Relaxed structures: P6/mmm TaB2(0001) on P63/mcm Hf5Si3(0001)

7 cells of TaB2(0001) on 1 of Hf5Si3(0001), with [1-540] along [11-20]; the film is strained by −3.8% and −3.8% in the plane and +3.7% along its normal. The learned potential PET-MAD placed the film on the substrate, for up to three pairs of terminations. DFT then relaxed up to 6 Å on each side of the interface, with the rest of the substrate held and the rest of the film rigid, and the same atoms of each slab alone.

The interface (56 B, 25 Hf, 15 Si and 28 Ta atoms), relaxed in r2SCAN+rVV10:
124
Lattice="7.8458 0 0 -3.9229 6.7946 0 0 0 40.32" pbc="T T F"
Hf 3.925 2.274 7.009
Hf -0.007 4.535 7.008
Si 3.112 0.004 8.324
Si -1.552 2.695 8.329
Si 2.367 4.103 8.328
Hf 5.887 0.003 8.544
Hf 0.982 1.697 8.542
Hf -2.944 5.105 8.542
Hf 3.925 2.264 9.73
Hf -0.001 4.53 9.73
Hf 1.988 0 11.142
Si 4.784 -0.001 11.149
Hf 6.851 1.722 11.142
Si 1.532 2.652 11.146
Si -2.39 4.141 11.149
Hf 2.928 5.07 11.141
Hf 3.923 2.265 12.504
Hf 0 4.53 12.504
Si 3.064 0 13.868
Hf 5.865 0 13.868
Hf 0.991 1.716 13.868
Si -1.532 2.654 13.868
Si 2.391 4.141 13.868
Hf -2.932 5.079 13.868
Hf 0.001 4.53 15.23
Hf 3.923 2.266 15.29
Si 4.754 0.021 16.594
Hf -0.986 1.726 16.611
Si 1.562 2.666 16.591
Si 5.451 4.108 16.593
Hf 2.921 5.079 16.611
Hf -1.935 6.786 16.61
Hf 0 4.531 17.97
Hf 3.922 2.267 18.298
Hf 5.905 0.003 19.147
Hf 0.97 1.68 19.145
Hf 4.888 5.116 19.144
Si -1.474 2.749 19.394
Si 2.28 4.147 19.395
Si -0.811 6.699 19.392
Ta -0.001 4.533 20.871
Ta 4.46 0.66 21.593
Ta -0.577 1.607 21.616
Ta 2.26 2.603 21.595
Ta 5.043 3.538 21.593
Ta 2.821 5.496 21.621
Ta -2.246 6.493 21.618
B -0.001 0.003 23.248
B 6.15 0.317 23.244
B 2.804 0.962 23.234
B 1.117 1.312 23.243
B 5.611 1.95 23.233
B 0.553 2.936 23.183
B -1.105 3.259 23.191
B 3.352 3.888 23.235
B 1.652 4.214 23.19
B -1.66 4.849 23.18
B 4.497 5.175 23.244
B 1.103 5.811 23.181
B -0.553 6.125 23.192
B 3.922 2.267 23.253
Ta 4.49 0.649 24.947
Ta -0.563 1.627 24.947
Ta 2.237 2.584 24.942
Ta 5.039 3.568 24.948
Ta -0.002 4.534 24.933
Ta -2.239 6.471 24.947
Ta 2.799 5.499 24.95
B -0.001 0.003 26.655
B 6.163 0.327 26.655
B 2.801 0.974 26.655
B 1.12 1.297 26.655
B 5.603 1.944 26.655
B 3.922 2.268 26.655
B 0.559 2.915 26.655
B -1.122 3.239 26.655
B 3.361 3.886 26.655
B 1.68 4.209 26.655
B -1.683 4.856 26.655
B 4.482 5.18 26.655
B 1.119 5.827 26.655
B -0.562 6.151 26.655
Ta 4.482 0.65 28.371
Ta -0.562 1.621 28.371
Ta 2.24 2.592 28.371
Ta 5.042 3.562 28.371
Ta -0.001 4.533 28.371
Ta 2.801 5.504 28.371
Ta -2.243 6.474 28.371
B -0.002 0.004 30.08
B 6.164 0.327 30.08
B 2.8 0.974 30.08
B 1.12 1.298 30.08
B 5.602 1.945 30.08
B 3.922 2.268 30.08
B 0.558 2.916 30.08
B -1.122 3.239 30.08
B 3.36 3.886 30.08
B 1.68 4.21 30.08
B -1.683 4.857 30.08
B 4.482 5.18 30.08
B 1.119 5.827 30.08
B -0.561 6.151 30.08
Ta 4.483 0.648 31.793
Ta -0.561 1.619 31.793
Ta 2.241 2.589 31.793
Ta 5.043 3.56 31.793
Ta -0.001 4.531 31.793
Ta 2.802 5.501 31.793
Ta -2.242 6.472 31.793
B 0.001 0.001 33.475
B 6.166 0.325 33.477
B 2.803 0.971 33.475
B 1.122 1.296 33.477
B 5.606 1.942 33.475
B 3.925 2.267 33.477
B 0.562 2.913 33.475
B -1.119 3.237 33.477
B 3.364 3.883 33.475
B 1.683 4.208 33.477
B -1.68 4.854 33.475
B 4.485 5.178 33.477
B 1.122 5.824 33.475
B -0.559 6.149 33.477

The strained slab of P6/mmm TaB2(0001) alone (56 B and 28 Ta atoms), relaxed in r2SCAN+rVV10:
84
Lattice="7.8458 0 0 -3.9229 6.7946 0 0 0 25.6" pbc="T T F"
Ta 4.479 0.66 6.878
Ta -0.565 1.631 6.878
Ta 2.237 2.602 6.878
Ta 5.04 3.572 6.878
Ta -0.004 4.543 6.878
Ta 2.798 5.514 6.878
Ta -2.246 6.484 6.878
B -0.003 0.013 8.462
B 6.16 0.337 8.462
B 2.799 0.984 8.462
B 1.116 1.308 8.462
B 5.601 1.954 8.462
B 3.918 2.278 8.462
B 0.557 2.925 8.462
B -1.126 3.249 8.462
B 3.359 3.896 8.462
B 1.676 4.22 8.462
B -1.685 4.866 8.462
B 4.478 5.19 8.462
B 1.117 5.837 8.462
B -0.565 6.161 8.462
Ta 4.479 0.66 10.165
Ta -0.565 1.631 10.165
Ta 2.237 2.602 10.165
Ta 5.039 3.572 10.165
Ta -0.004 4.543 10.165
Ta 2.798 5.514 10.165
Ta -2.246 6.484 10.165
B -0.004 0.013 11.881
B 6.16 0.337 11.881
B 2.798 0.984 11.881
B 1.117 1.308 11.881
B 5.6 1.955 11.881
B 3.919 2.278 11.881
B 0.556 2.925 11.881
B -1.125 3.249 11.881
B 3.358 3.896 11.881
B 1.677 4.22 11.881
B -1.686 4.867 11.881
B 4.479 5.19 11.881
B 1.117 5.837 11.881
B -0.565 6.161 11.881
Ta 4.479 0.661 13.597
Ta -0.565 1.631 13.597
Ta 2.237 2.602 13.597
Ta 5.04 3.572 13.597
Ta -0.004 4.543 13.597
Ta 2.798 5.514 13.597
Ta -2.246 6.485 13.597
B -0.005 0.014 15.306
B 6.161 0.337 15.306
B 2.797 0.985 15.306
B 1.117 1.308 15.306
B 5.599 1.955 15.306
B 3.919 2.279 15.306
B 0.555 2.926 15.306
B -1.125 3.249 15.306
B 3.357 3.897 15.306
B 1.677 4.22 15.306
B -1.686 4.867 15.306
B 4.479 5.191 15.306
B 1.116 5.838 15.306
B -0.564 6.161 15.306
Ta 4.48 0.658 17.019
Ta -0.564 1.629 17.019
Ta 2.238 2.6 17.019
Ta 5.04 3.57 17.019
Ta -0.003 4.541 17.019
Ta 2.799 5.512 17.019
Ta -2.245 6.482 17.019
B -0.002 0.011 18.701
B 6.163 0.336 18.703
B 2.8 0.982 18.701
B 1.119 1.306 18.703
B 5.603 1.952 18.701
B 3.922 2.277 18.703
B 0.559 2.923 18.701
B -1.122 3.248 18.703
B 3.361 3.894 18.701
B 1.68 4.218 18.703
B -1.683 4.864 18.701
B 4.482 5.189 18.703
B 1.119 5.835 18.701
B -0.562 6.16 18.703

The interface (56 B, 25 Hf, 15 Si and 28 Ta atoms), relaxed in r2SCAN+rVV10:
124
Lattice="7.8458 0 0 -3.9229 6.7946 0 0 0 40.32" pbc="T T F"
Hf 3.921 2.276 6.759
Si 3.115 0.045 8.055
Si 6.253 2.673 8.059
Si 2.405 4.081 8.066
Hf 5.927 0.002 8.255
Hf 0.963 1.666 8.252
Hf -2.965 5.138 8.254
Hf -0.004 4.531 9.264
Hf 3.924 2.264 9.472
Hf 1.989 0.004 10.822
Hf 6.845 1.721 10.822
Si 1.515 2.664 10.816
Si -2.373 4.148 10.816
Hf 2.929 5.066 10.82
Si 0.856 6.774 10.817
Hf 3.922 2.263 12.182
Hf -0.002 4.529 12.162
Si 3.064 0 13.547
Hf 5.865 0 13.547
Hf 0.991 1.716 13.547
Si -1.532 2.654 13.547
Si 2.391 4.141 13.547
Hf -2.932 5.079 13.547
Hf 3.924 2.266 14.884
Hf -0.001 4.53 14.921
Hf -0.984 1.715 16.277
Si 1.508 2.663 16.281
Si -2.372 4.156 16.284
Hf 2.93 5.088 16.275
Hf -1.945 6.789 16.276
Si 0.861 6.771 16.283
Hf 3.92 2.266 17.513
Hf 0 4.531 17.738
Hf 5.89 0.03 18.988
Hf 1 1.68 18.989
Hf 4.874 5.09 18.988
Si -1.438 2.76 19.259
Si 2.255 4.172 19.256
Si -0.817 6.665 19.251
Hf 3.923 2.267 19.911
Ta 0.002 4.537 20.66
Ta -0.616 1.649 21.639
Ta 2.809 5.443 21.636
Ta -2.186 6.509 21.634
Ta 4.483 0.55 21.808
Ta 2.153 2.645 21.808
Ta 5.134 3.614 21.806
B 0.001 0.004 23.332
B 6.176 0.311 23.372
B 2.789 0.966 23.39
B 1.1 1.298 23.37
B 5.62 1.938 23.392
B 3.924 2.269 23.394
B 0.542 2.933 23.361
B -1.099 3.251 23.386
B 3.364 3.903 23.39
B 1.661 4.224 23.383
B -1.655 4.866 23.358
B 4.494 5.201 23.373
B 1.116 5.803 23.358
B -0.561 6.129 23.385
Ta 4.493 0.65 25.101
Ta -0.563 1.612 25.107
Ta 2.239 2.585 25.1
Ta 5.039 3.571 25.102
Ta 0.001 4.535 25.103
Ta 2.814 5.508 25.106
Ta -2.249 6.485 25.107
B 0.001 0.004 26.815
B 6.166 0.328 26.815
B 2.803 0.975 26.815
B 1.122 1.299 26.815
B 5.605 1.946 26.815
B 3.924 2.269 26.815
B 0.561 2.916 26.815
B -1.12 3.24 26.815
B 3.363 3.887 26.815
B 1.682 4.211 26.815
B -1.68 4.858 26.815
B 4.484 5.181 26.815
B 1.122 5.828 26.815
B -0.559 6.152 26.815
Ta 4.484 0.651 28.531
Ta -0.559 1.622 28.531
Ta 2.243 2.593 28.531
Ta 5.045 3.563 28.531
Ta 0.001 4.534 28.531
Ta 2.803 5.505 28.531
Ta -2.241 6.476 28.531
B 0 0.005 30.239
B 6.166 0.328 30.239
B 2.802 0.976 30.239
B 1.122 1.299 30.239
B 5.604 1.946 30.239
B 3.924 2.27 30.239
B 0.561 2.917 30.239
B -1.119 3.24 30.239
B 3.363 3.888 30.239
B 1.683 4.211 30.239
B -1.681 4.858 30.239
B 4.485 5.181 30.239
B 1.121 5.829 30.239
B -0.559 6.152 30.239
Ta 4.485 0.649 31.952
Ta -0.558 1.62 31.952
Ta 2.244 2.591 31.952
Ta 5.046 3.561 31.952
Ta 0.002 4.532 31.952
Ta 2.804 5.503 31.952
Ta -2.24 6.473 31.952
B 0.004 0.002 33.635
B 6.168 0.327 33.636
B 2.806 0.973 33.635
B 1.125 1.297 33.636
B 5.608 1.943 33.635
B 3.927 2.268 33.636
B 0.564 2.914 33.635
B -1.117 3.239 33.636
B 3.366 3.885 33.635
B 1.685 4.209 33.636
B -1.678 4.855 33.635
B 4.487 5.18 33.636
B 1.125 5.826 33.635
B -0.556 6.151 33.636

The interface (56 B, 25 Hf, 15 Si and 28 Ta atoms), relaxed in r2SCAN+rVV10:
124
Lattice="7.8458 0 0 -3.9229 6.7946 0 0 0 40.32" pbc="T T F"
Si -1.523 2.64 7.248
Si 2.4 4.156 7.25
Si 3.053 0.001 7.251
Hf 5.935 0.001 7.321
Hf 0.961 1.66 7.317
Hf -2.965 5.14 7.319
Hf 3.923 2.266 8.371
Hf -0.003 4.529 8.37
Hf 1.981 0.001 9.939
Si 4.772 0 9.885
Hf 6.853 1.718 9.94
Si 1.536 2.66 9.885
Si -2.386 4.133 9.887
Hf 2.929 5.074 9.94
Hf 3.923 2.264 11.244
Hf -0.001 4.529 11.243
Si 3.064 0 12.63
Hf 5.865 0 12.63
Hf 0.991 1.716 12.63
Si -1.532 2.654 12.63
Si 2.391 4.141 12.63
Hf -2.932 5.079 12.63
Hf 3.923 2.265 13.994
Hf 0 4.53 13.994
Hf 1.961 0.001 15.309
Si 4.752 0.012 15.322
Hf 6.888 1.652 15.276
Si 1.533 2.689 15.287
Hf 2.951 5.122 15.321
Si -2.368 4.102 15.406
Hf 3.786 2.263 16.795
Hf 0.078 4.582 16.811
Si 6.268 2.667 17.704
Hf -2.988 5.34 17.849
Si 2.402 4.304 18.113
Si 3.17 0.011 18.214
Hf 6.011 0.169 18.997
Hf 1.394 1.852 19.422
Hf 4.271 2.858 19.633
Hf -0.685 4.133 19.674
B 0.309 0.61 21.171
B 4.846 1.245 21.216
B -0.216 2.253 21.242
B 5.377 4.262 21.235
B 2 0.316 21.275
B 3.126 1.575 21.252
B 5.962 2.588 21.285
B 2.571 3.233 21.264
B 0.919 3.566 21.285
B 3.69 4.537 21.286
B 3.12 6.133 21.26
B 1.478 6.452 21.292
B 0.369 5.206 21.374
B -1.333 5.53 21.386
Ta 3.706 0.021 23.012
Ta 6.512 0.97 22.998
Ta 1.454 1.948 22.988
Ta 4.271 2.906 22.969
Ta -0.767 3.883 23
Ta 2.042 4.867 23.014
Ta -3.027 5.837 22.985
B 2.026 0.331 24.701
B 0.346 0.65 24.701
B 4.831 1.305 24.705
B 3.15 1.625 24.696
B -0.216 2.27 24.707
B 5.949 2.595 24.703
B 2.588 3.236 24.697
B 0.904 3.562 24.707
B 5.387 4.212 24.685
B 3.711 4.527 24.704
B 0.344 5.184 24.71
B -1.339 5.505 24.705
B 3.15 6.151 24.708
B 1.467 6.475 24.706
Ta 3.708 0.004 26.431
Ta 6.51 0.974 26.431
Ta 1.466 1.945 26.431
Ta 4.269 2.916 26.431
Ta -0.775 3.886 26.431
Ta 2.027 4.857 26.431
Ta -3.017 5.827 26.431
B 2.027 0.327 28.147
B 0.346 0.651 28.147
B 4.829 1.298 28.147
B 3.148 1.621 28.147
B -0.215 2.268 28.147
B 5.95 2.592 28.147
B 2.587 3.239 28.147
B 0.906 3.563 28.147
B 5.389 4.21 28.147
B 3.708 4.533 28.147
B 0.346 5.18 28.147
B -1.336 5.504 28.147
B 3.148 6.151 28.147
B 1.466 6.475 28.147
Ta 3.708 0.001 29.888
Ta 6.511 0.972 29.888
Ta 1.467 1.943 29.888
Ta 4.269 2.913 29.888
Ta -0.775 3.884 29.888
Ta 2.027 4.855 29.888
Ta -3.016 5.825 29.888
B 2.026 0.327 31.545
B 0.345 0.649 31.545
B 4.828 1.297 31.545
B 3.147 1.62 31.545
B -0.215 2.268 31.545
B 5.949 2.591 31.545
B 2.587 3.239 31.545
B 0.906 3.561 31.545
B 5.389 4.209 31.545
B 3.708 4.532 31.545
B 0.345 5.18 31.545
B -1.336 5.503 31.545
B 3.147 6.151 31.545
B 1.466 6.473 31.545
Ta 3.708 0.002 33.129
Ta 6.51 0.973 33.129
Ta 1.466 1.944 33.129
Ta 4.268 2.914 33.129
Ta -0.776 3.885 33.129
Ta 2.026 4.856 33.129
Ta -3.017 5.826 33.129

The strained slab of P6/mmm TaB2(0001) alone (56 B and 28 Ta atoms), relaxed in r2SCAN+rVV10:
84
Lattice="7.8458 0 0 -3.9229 6.7946 0 0 0 25.6" pbc="T T F"
B 2.035 0.337 6.917
B 0.353 0.661 6.918
B 4.838 1.308 6.917
B 3.155 1.632 6.918
B -0.206 2.278 6.917
B 5.957 2.602 6.918
B 2.596 3.249 6.917
B 0.913 3.573 6.917
B 5.398 4.22 6.917
B 3.715 4.544 6.918
B 0.354 5.19 6.917
B -1.329 5.514 6.918
B 3.156 6.161 6.917
B 1.473 6.485 6.918
Ta 3.716 0.014 8.605
Ta 6.518 0.984 8.605
Ta 1.474 1.955 8.605
Ta 4.276 2.926 8.605
Ta -0.767 3.896 8.605
Ta 2.035 4.867 8.605
Ta -3.009 5.838 8.605
B 2.035 0.337 10.288
B 0.353 0.66 10.288
B 4.837 1.308 10.288
B 3.155 1.631 10.288
B -0.207 2.279 10.288
B 5.957 2.602 10.288
B 2.595 3.249 10.288
B 0.914 3.572 10.288
B 5.397 4.22 10.288
B 3.716 4.543 10.288
B 0.354 5.191 10.288
B -1.328 5.514 10.288
B 3.156 6.161 10.288
B 1.474 6.485 10.288
Ta 3.716 0.014 12.003
Ta 6.518 0.984 12.003
Ta 1.474 1.955 12.003
Ta 4.276 2.926 12.003
Ta -0.768 3.896 12.003
Ta 2.035 4.867 12.003
Ta -3.009 5.838 12.003
B 2.035 0.337 13.719
B 0.353 0.661 13.719
B 4.837 1.308 13.719
B 3.155 1.631 13.719
B -0.207 2.279 13.719
B 5.957 2.602 13.719
B 2.595 3.249 13.719
B 0.914 3.573 13.719
B 5.397 4.22 13.719
B 3.716 4.543 13.719
B 0.353 5.191 13.719
B -1.328 5.514 13.719
B 3.155 6.161 13.719
B 1.474 6.485 13.719
Ta 3.716 0.012 15.46
Ta 6.518 0.982 15.46
Ta 1.475 1.953 15.46
Ta 4.277 2.924 15.46
Ta -0.767 3.894 15.46
Ta 2.035 4.865 15.46
Ta -3.009 5.836 15.46
B 2.034 0.337 17.117
B 0.353 0.659 17.117
B 4.836 1.308 17.117
B 3.155 1.63 17.117
B -0.208 2.278 17.117
B 5.957 2.601 17.117
B 2.594 3.249 17.117
B 0.913 3.571 17.117
B 5.396 4.22 17.117
B 3.716 4.542 17.117
B 0.353 5.19 17.117
B -1.328 5.513 17.117
B 3.155 6.161 17.117
B 1.474 6.483 17.117
Ta 3.715 0.013 18.701
Ta 6.518 0.983 18.701
Ta 1.474 1.954 18.701
Ta 4.276 2.925 18.701
Ta -0.768 3.895 18.701
Ta 2.034 4.866 18.701
Ta -3.01 5.837 18.701
